Relaxed structures from a DFT study of interstitial S at the 30° Shockley partial in Si (Fd-3m)

They can include metastable forms and reference structures, such as a clean host or a free molecule. Learned potentials proposed many of the starting structures, and made any amorphous part.

The defect in the dipole's cell (SSi576), relaxed in r2SCAN:
577
Lattice="20.5541 -18.8822 0.9265 19.5229 18.8822 -0.7957 0 0 15.3992" pbc="T T T"
Si 11.994 9.033 -0.318
Si 27.563 9.83 -0.259
Si 25.375 6.674 -0.164
Si 25.359 9.023 -0.179
Si 14.239 9.8 -0.205
Si 14.271 12.164 -0.187
Si 16.547 3.529 -0.08
Si 23.216 3.531 -0.058
Si 16.498 5.884 -0.149
Si 23.166 5.883 -0.116
Si 18.723 6.665 -0.119
Si 18.708 9.021 -0.139
Si 20.931 9.806 -0.133
Si 20.944 12.162 -0.111
Si 16.511 12.944 -0.124
Si 23.162 12.951 -0.134
Si 16.582 15.302 -0.059
Si 23.202 15.307 -0.074
Si 21.009 2.739 -0.037
Si 18.821 16.104 -0.031
Si 12.378 -0.413 0.141
Si 18.904 -0.402 0.088
Si 14.548 0.388 0.071
Si 21.105 0.385 0.072
Si 12.423 -2.781 0.266
Si 25.758 -2.738 0.262
Si 28.103 -6.64 0.41
Si 10.289 -6.037 0.436
Si 10.286 -3.728 0.435
S 31.255 0.106 0.447
Si 30.339 -5.797 0.516
Si 30.379 -3.387 0.462
Si 8.048 -6.722 0.556
Si 5.884 -2.769 0.666
Si 32.726 -2.832 0.797
Si 5.959 -0.388 0.841
Si 3.797 0.414 0.93
Si 33.203 -0.529 1.028
Si 39.58 -0.411 1.056
Si 37.391 0.388 1.09
Si 4.069 2.769 1.153
Si 6.335 3.536 1.237
Si 6.378 5.901 1.316
Si 33.083 3.573 1.424
Si 33.122 5.922 1.471
Si 8.626 6.653 1.517
Si 28.688 6.728 1.626
Si 28.681 9.063 1.64
Si 10.877 9.843 1.58
Si 9.188 -0.625 1.714
Si 10.949 2.695 1.679
Si 30.816 3.033 1.738
Si 13.135 5.88 1.681
Si 15.361 9.023 1.736
Si 13.172 3.516 1.763
Si 26.529 3.551 1.811
Si 19.839 5.878 1.816
Si 26.493 5.903 1.753
Si 15.367 6.662 1.76
Si 22.055 6.664 1.809
Si 22.037 9.016 1.79
Si 17.592 9.804 1.782
Si 24.252 9.802 1.755
Si 17.615 12.163 1.806
Si 24.256 12.15 1.773
Si 19.843 12.951 1.823
Si 17.674 2.74 1.868
Si 24.333 2.747 1.871
Si 19.89 3.524 1.877
Si 19.9 15.308 1.889
Si 22.124 16.108 1.875
Si 15.591 -0.404 2.045
Si 22.253 -0.401 1.991
Si 28.593 -0.336 2.045
Si 11.246 0.368 2.036
Si 17.794 0.387 2.01
Si 24.453 0.394 1.961
Si 17.974 -16.123 2.076
Si 20.197 -15.32 2.064
Si 20.243 -12.963 2.142
Si 20.175 -3.539 2.118
Si 15.724 -2.758 2.13
Si 22.391 -2.753 2.126
Si 15.812 -12.171 2.195
Si 22.472 -12.175 2.161
Si 15.816 -9.819 2.226
Si 22.489 -9.815 2.194
Si 18.033 -9.034 2.189
Si 24.722 -9.031 2.244
Si 18.013 -6.68 2.18
Si 24.713 -6.667 2.226
Si 13.57 -5.91 2.242
Si 20.23 -5.894 2.171
Si 13.527 -3.557 2.192
Si 26.917 -3.502 2.227
Si 11.385 -9.069 2.35
Si 26.946 -5.871 2.305
Si 9.174 -2.884 2.326
Si 29.141 -2.643 2.312
Si 29.202 -9.846 2.403
Si 11.375 -6.731 2.371
Si 30.522 0.836 2.359
Si 31.453 -6.657 2.466
Si 6.943 -5.953 2.5
Si 6.965 -3.615 2.542
Si 33.715 -5.947 2.67
Si 7.261 0.369 2.69
Si 33.787 -3.599 2.751
Si 36.032 -2.787 2.8
Si 2.732 -0.406 2.849
Si 0.545 0.398 2.897
Si 36.252 -0.419 2.987
Si 34.069 0.398 3.065
Si 7.479 2.711 3.145
Si 34.187 2.766 3.293
Si 32.02 6.71 3.424
Si 9.748 3.436 3.535
Si 9.752 5.828 3.476
Si 11.993 9.03 3.534
Si 29.728 3.804 3.641
Si 29.759 6.094 3.592
Si 11.987 6.65 3.579
Si 27.577 9.817 3.594
Si 14.314 2.734 3.73
Si 16.493 5.878 3.702
Si 23.174 5.884 3.734
Si 18.719 6.662 3.732
Si 25.383 6.68 3.686
Si 18.708 9.019 3.71
Si 25.364 9.029 3.671
Si 14.238 9.797 3.655
Si 20.931 9.806 3.716
Si 14.265 12.159 3.68
Si 20.951 12.163 3.737
Si 16.502 12.948 3.731
Si 23.172 12.952 3.713
Si 21.015 2.74 3.813
Si 27.607 2.797 3.761
Si 16.54 3.521 3.772
Si 23.22 3.53 3.794
Si 16.564 15.309 3.804
Si 23.224 15.31 3.771
Si 18.8 16.104 3.825
Si 18.944 -0.401 3.927
Si 21.144 0.387 3.915
Si 21.281 -16.115 3.982
Si 16.879 -15.323 4.023
Si 23.522 -15.317 4.012
Si 19.053 -2.754 4.033
Si 12.225 -0.431 4.046
Si 25.427 -0.4 3.972
Si 14.436 0.384 3.951
Si 27.561 0.431 3.959
Si 16.912 -12.966 4.1
Si 23.577 -12.958 4.089
Si 19.133 -12.177 4.075
Si 19.143 -9.82 4.11
Si 21.367 -9.035 4.116
Si 21.348 -6.679 4.105
Si 16.901 -5.897 4.106
Si 23.573 -5.897 4.136
Si 16.846 -3.544 4.055
Si 23.52 -3.542 4.074
Si 12.417 -2.777 4.123
Si 25.738 -2.741 4.119
Si 25.819 -12.181 4.157
Si 12.506 -9.839 4.245
Si 25.844 -9.814 4.182
Si 14.711 -9.034 4.162
Si 14.692 -6.685 4.155
Si 28.084 -9.032 4.3
Si 28.092 -6.651 4.255
Si 10.246 -5.917 4.293
Si 30.33 -5.831 4.35
Si 10.228 -3.556 4.298
Si 30.338 -3.439 4.292
Si 8.045 -6.721 4.408
Si 5.926 -2.789 4.508
Si 32.629 -2.747 4.636
Si 6.142 -0.427 4.628
Si 3.937 0.395 4.732
Si 30.886 0.608 4.757
Si 39.487 -0.408 4.926
Si 32.951 -0.409 4.97
Si 37.285 0.391 4.973
Si 4.088 2.76 4.992
Si 6.349 3.526 5.07
Si 33.121 3.605 5.249
Si 6.386 5.894 5.156
Si 33.132 5.943 5.323
Si 30.913 2.87 5.404
Si 8.631 6.652 5.362
Si 10.875 9.847 5.429
Si 10.922 2.681 5.543
Si 13.125 5.868 5.535
Si 28.672 6.763 5.55
Si 28.675 9.09 5.529
Si 13.156 3.501 5.617
Si 26.482 5.918 5.619
Si 15.362 6.651 5.612
Si 15.361 9.012 5.586
Si 22.037 9.015 5.638
Si 17.592 9.8 5.63
Si 24.251 9.8 5.605
Si 24.253 12.147 5.627
Si 17.618 12.16 5.649
Si 28.942 -0.355 5.736
Si 17.678 2.74 5.715
Si 24.317 2.75 5.738
Si 19.892 3.525 5.726
Si 26.507 3.568 5.681
Si 19.841 5.878 5.663
Si 22.056 6.664 5.656
Si 19.847 12.95 5.667
Si 19.907 15.308 5.728
Si 22.133 16.109 5.712
Si 15.625 -0.404 5.85
Si 17.819 0.388 5.832
Si 17.948 -16.122 5.935
Si 20.179 -15.321 5.919
Si 22.202 -0.405 5.887
Si 24.382 0.396 5.888
Si 20.232 -12.963 5.994
Si 15.821 -12.164 6.042
Si 22.463 -12.173 6.013
Si 22.485 -9.814 6.045
Si 18.035 -9.031 6.041
Si 18.011 -6.679 6.034
Si 20.227 -5.896 6.025
Si 13.534 -3.559 6.042
Si 20.169 -3.542 5.972
Si 15.73 -2.758 5.972
Si 22.383 -2.756 5.983
Si 11.094 0.349 5.986
Si 15.82 -9.814 6.076
Si 24.719 -9.032 6.095
Si 24.712 -6.669 6.075
Si 13.576 -5.912 6.085
Si 26.91 -3.509 6.076
Si 29.146 -2.689 6.148
Si 11.385 -9.069 6.177
Si 11.38 -6.733 6.173
Si 26.947 -5.877 6.152
Si 29.202 -9.847 6.251
Si 31.445 -6.651 6.317
Si 9.15 -2.875 6.303
Si 6.939 -5.956 6.356
Si 6.95 -3.62 6.419
Si 33.695 -5.901 6.511
Si 33.733 -3.531 6.586
Si 2.782 -0.402 6.635
Si 7.106 0.399 6.638
Si 35.999 -2.77 6.655
Si 0.586 0.399 6.691
Si 36.149 -0.404 6.892
Si 9.15 -0.622 6.957
Si 33.935 0.415 6.992
Si 7.453 2.73 7.014
Si 34.153 2.775 7.155
Si 9.746 5.835 7.33
Si 32.025 6.712 7.274
Si 9.734 3.446 7.39
Si 29.839 3.549 7.412
Si 29.822 5.912 7.404
Si 11.984 6.652 7.428
Si 11.993 9.032 7.38
Si 25.369 6.683 7.546
Si 25.356 9.03 7.527
Si 14.236 9.805 7.492
Si 27.558 9.843 7.456
Si 14.264 12.173 7.508
Si 14.327 2.735 7.577
Si 27.646 2.772 7.582
Si 16.547 3.525 7.62
Si 16.5 5.879 7.55
Si 23.162 5.887 7.589
Si 18.723 6.663 7.58
Si 18.71 9.018 7.558
Si 20.932 9.805 7.565
Si 20.947 12.161 7.585
Si 16.508 12.949 7.571
Si 23.165 12.951 7.563
Si 16.57 15.308 7.634
Si 23.207 15.306 7.62
Si 27.826 0.425 7.676
Si 21.003 2.739 7.669
Si 23.208 3.535 7.653
Si 18.813 16.104 7.663
Si 21.29 -16.115 7.821
Si 23.53 -15.32 7.849
Si 12.379 -0.412 7.841
Si 18.892 -0.404 7.796
Si 25.615 -0.394 7.759
Si 14.548 0.387 7.771
Si 21.089 0.386 7.789
Si 16.857 -15.324 7.883
Si 23.581 -12.961 7.932
Si 19.128 -12.178 7.928
Si 16.837 -3.543 7.908
Si 23.527 -3.535 7.924
Si 19.044 -2.756 7.886
Si 16.905 -12.966 7.954
Si 25.824 -12.189 8.001
Si 19.144 -9.82 7.961
Si 25.845 -9.819 8.03
Si 14.705 -9.039 8.013
Si 21.368 -9.034 7.967
Si 14.681 -6.689 8.009
Si 21.353 -6.676 7.955
Si 16.891 -5.897 7.958
Si 23.579 -5.893 7.986
Si 12.424 -2.78 7.966
Si 25.753 -2.744 7.967
Si 12.491 -9.824 8.097
Si 28.084 -9.036 8.149
Si 28.088 -6.655 8.107
Si 10.29 -6.037 8.137
Si 10.287 -3.728 8.136
Si 30.324 -5.831 8.206
Si 30.328 -3.439 8.151
Si 8.046 -6.712 8.264
Si 5.888 -2.768 8.362
Si 32.605 -2.718 8.515
Si 5.968 -0.387 8.53
Si 3.81 0.416 8.61
Si 39.563 -0.409 8.736
Si 37.368 0.394 8.774
Si 4.071 2.77 8.848
Si 32.816 -0.373 8.945
Si 6.337 3.537 8.934
Si 6.379 5.901 9.014
Si 33.111 3.602 9.129
Si 33.131 5.94 9.179
Si 8.627 6.654 9.216
Si 28.695 6.718 9.328
Si 28.685 9.057 9.342
Si 10.878 9.845 9.278
Si 9.19 -0.623 9.412
Si 10.949 2.696 9.379
Si 30.902 2.875 9.378
Si 13.134 5.881 9.381
Si 15.363 9.018 9.427
Si 13.171 3.517 9.463
Si 26.539 3.548 9.513
Si 19.836 5.88 9.517
Si 26.498 5.901 9.453
Si 15.368 6.66 9.456
Si 22.051 6.667 9.511
Si 22.035 9.019 9.491
Si 17.594 9.801 9.476
Si 24.248 9.807 9.458
Si 17.62 12.159 9.494
Si 24.255 12.154 9.474
Si 19.847 12.949 9.516
Si 17.67 2.739 9.57
Si 24.341 2.746 9.572
Si 19.884 3.526 9.58
Si 19.91 15.306 9.574
Si 22.132 16.108 9.566
Si 15.585 -0.405 9.747
Si 22.26 -0.402 9.694
Si 28.827 -0.37 9.673
Si 11.247 0.369 9.736
Si 17.786 0.387 9.715
Si 24.464 0.392 9.665
Si 17.966 -16.121 9.776
Si 20.192 -15.32 9.762
Si 20.24 -12.963 9.841
Si 20.175 -3.539 9.819
Si 15.723 -2.758 9.831
Si 22.392 -2.754 9.829
Si 15.82 -12.163 9.898
Si 22.47 -12.176 9.86
Si 15.821 -9.814 9.927
Si 22.487 -9.817 9.894
Si 18.036 -9.03 9.89
Si 24.72 -9.036 9.944
Si 18.014 -6.678 9.88
Si 24.71 -6.674 9.927
Si 13.57 -5.911 9.943
Si 20.231 -5.893 9.872
Si 13.526 -3.558 9.893
Si 26.904 -3.521 9.931
Si 26.942 -5.885 10.007
Si 9.174 -2.882 10.026
Si 29.13 -2.698 10.012
Si 30.898 0.613 9.979
Si 29.202 -9.845 10.102
Si 11.387 -9.071 10.053
Si 11.376 -6.732 10.073
Si 31.454 -6.655 10.163
Si 6.941 -5.945 10.204
Si 6.965 -3.609 10.243
Si 33.708 -5.912 10.349
Si 33.759 -3.548 10.417
Si 7.261 0.371 10.388
Si 36.03 -2.781 10.494
Si 2.76 -0.405 10.525
Si 0.583 0.401 10.557
Si 36.31 -0.425 10.692
Si 34.141 0.377 10.781
Si 7.48 2.712 10.844
Si 34.202 2.755 10.999
Si 32.027 6.705 11.129
Si 9.748 3.437 11.234
Si 9.753 5.83 11.176
Si 11.993 9.035 11.233
Si 29.794 3.71 11.279
Si 29.785 6.02 11.261
Si 11.987 6.653 11.279
Si 14.24 9.796 11.338
Si 27.577 9.817 11.29
Si 14.272 12.157 11.348
Si 14.312 2.735 11.431
Si 27.649 2.772 11.437
Si 16.492 5.88 11.401
Si 23.174 5.885 11.431
Si 18.716 6.664 11.432
Si 25.384 6.68 11.382
Si 18.707 9.02 11.409
Si 25.364 9.029 11.37
Si 20.929 9.808 11.416
Si 20.95 12.165 11.435
Si 16.512 12.938 11.42
Si 23.17 12.955 11.414
Si 21.016 2.741 11.511
Si 16.537 3.523 11.473
Si 23.222 3.531 11.49
Si 16.587 15.294 11.478
Si 23.224 15.312 11.469
Si 18.822 16.102 11.51
Si 18.943 -0.4 11.626
Si 25.52 -0.396 11.634
Si 21.144 0.387 11.61
Si 27.694 0.405 11.571
Si 21.288 -16.113 11.675
Si 16.887 -15.32 11.729
Si 23.526 -15.315 11.708
Si 19.052 -2.754 11.733
Si 12.222 -0.431 11.748
Si 14.432 0.385 11.653
Si 16.918 -12.963 11.803
Si 23.58 -12.956 11.788
Si 19.137 -12.174 11.777
Si 19.146 -9.818 11.811
Si 21.369 -9.033 11.817
Si 21.351 -6.677 11.806
Si 16.901 -5.897 11.806
Si 23.577 -5.895 11.837
Si 16.846 -3.545 11.755
Si 23.527 -3.539 11.776
Si 12.416 -2.777 11.823
Si 25.749 -2.742 11.821
Si 25.821 -12.18 11.857
Si 12.508 -9.844 11.948
Si 25.847 -9.813 11.883
Si 14.712 -9.036 11.863
Si 14.692 -6.686 11.856
Si 28.087 -9.032 12.001
Si 28.097 -6.651 11.957
Si 10.246 -5.917 11.993
Si 10.227 -3.556 11.998
Si 30.355 -3.445 11.996
Si 8.045 -6.72 12.107
Si 30.338 -5.833 12.053
Si 5.925 -2.785 12.209
Si 32.653 -2.75 12.343
Si 6.142 -0.424 12.329
Si 3.937 0.397 12.429
Si 30.959 0.599 12.443
Si 39.585 -0.414 12.592
Si 37.424 0.399 12.613
Si 33.031 -0.422 12.685
Si 4.09 2.761 12.69
Si 6.351 3.527 12.77
Si 6.388 5.895 12.856
Si 33.138 3.59 12.957
Si 33.14 5.932 13.029
Si 30.935 2.85 13.111
Si 8.633 6.654 13.063
Si 10.877 9.854 13.132
Si 10.921 2.682 13.244
Si 13.125 5.87 13.234
Si 28.684 6.734 13.213
Si 28.682 9.067 13.209
Si 13.155 3.502 13.318
Si 26.49 5.906 13.305
Si 15.36 6.656 13.31
Si 15.359 9.017 13.281
Si 22.036 9.016 13.337
Si 17.592 9.8 13.33
Si 24.25 9.8 13.304
Si 24.251 12.148 13.327
Si 17.619 12.159 13.349
Si 28.989 -0.351 13.421
Si 17.678 2.742 13.414
Si 24.331 2.748 13.423
Si 19.892 3.526 13.424
Si 26.527 3.554 13.354
Si 19.84 5.88 13.363
Si 22.056 6.664 13.354
Si 19.848 12.95 13.368
Si 19.91 15.308 13.427
Si 22.135 16.11 13.413
Si 15.625 -0.404 13.549
Si 17.819 0.389 13.531
Si 24.418 0.394 13.542
Si 17.971 -16.117 13.634
Si 20.195 -15.314 13.618
Si 22.228 -0.403 13.564
Si 20.242 -12.958 13.694
Si 15.825 -12.164 13.745
Si 22.47 -12.168 13.713
Si 22.49 -9.809 13.745
Si 18.037 -9.031 13.741
Si 18.013 -6.678 13.734
Si 20.229 -5.894 13.724
Si 13.533 -3.56 13.741
Si 20.173 -3.54 13.671
Si 15.729 -2.758 13.672
Si 22.388 -2.755 13.68
Si 11.089 0.349 13.687
Si 15.822 -9.814 13.778
Si 24.724 -9.026 13.796
Si 24.721 -6.663 13.776
Si 13.575 -5.913 13.785
Si 26.933 -3.5 13.778
Si 11.386 -9.072 13.875
Si 11.379 -6.735 13.872
Si 26.956 -5.868 13.854
Si 29.175 -2.678 13.851
Si 29.205 -9.844 13.952
Si 31.453 -6.642 14.024
Si 9.147 -2.874 14.004
Si 6.937 -5.955 14.054
Si 6.947 -3.619 14.121
Si 33.721 -5.938 14.191
Si 33.797 -3.588 14.248
Si 36.054 -2.789 14.334
Si 2.794 -0.402 14.343
Si 7.098 0.399 14.344
Si 0.603 0.399 14.4
Si 36.375 -0.435 14.508
Si 34.231 0.378 14.569
Si 9.144 -0.621 14.659
Si 7.451 2.73 14.715
Si 34.172 2.739 14.859
Si 9.746 5.835 15.03
Si 32.021 6.709 14.97
Si 9.733 3.446 15.091
Si 29.822 3.571 15.1
Si 29.812 5.924 15.093
Si 11.984 6.652 15.129
Si 27.795 0.432 15.344
Si 14.327 2.735 15.276
Si 27.636 2.778 15.275
Si 25.598 -0.39 15.441
Si 21.299 -16.114 15.523
Si 16.864 -15.326 15.586
Si 23.537 -15.318 15.55
Si 23.586 -12.958 15.632
Si 19.133 -12.177 15.629
Si 16.838 -3.542 15.607
Si 23.532 -3.533 15.621
Si 19.045 -2.755 15.584
Si 16.912 -12.968 15.655
Si 25.828 -12.184 15.702
Si 19.146 -9.82 15.661
Si 25.851 -9.813 15.73
Si 14.705 -9.04 15.712
Si 21.37 -9.032 15.667
Si 14.681 -6.689 15.708
Si 21.355 -6.675 15.654
Si 16.891 -5.897 15.657
Si 23.581 -5.89 15.684
Si 12.491 -9.826 15.795
Si 28.091 -9.025 15.85
